Relaxed structures: bilayer InSb2S4Cl

The layers stand free in vacuum.

One layer alone (2 Cl, 2 In, 8 S and 4 Sb atoms), relaxed in r2SCAN+rVV10:
16
Lattice="3.8292 0 0 0 17.81 0 0 0 25.92" pbc="T T F"
S 1.915 1.859 13.538
Sb 0 3.596 14.157
Cl 0 10.38 14.339
S 1.915 13.627 14.31
S 0 16.856 14.435
S 1.915 5.475 15.177
Sb 1.915 0.3 15.542
In 0 14.47 15.747
In 1.915 11.599 15.868
Sb 0 7.958 16.071
S 0 2.781 16.435
S 1.915 9.21 17.179
S 0 12.44 17.305
Cl 1.915 15.686 17.276
Sb 1.915 4.661 17.456
S 0 6.396 18.075
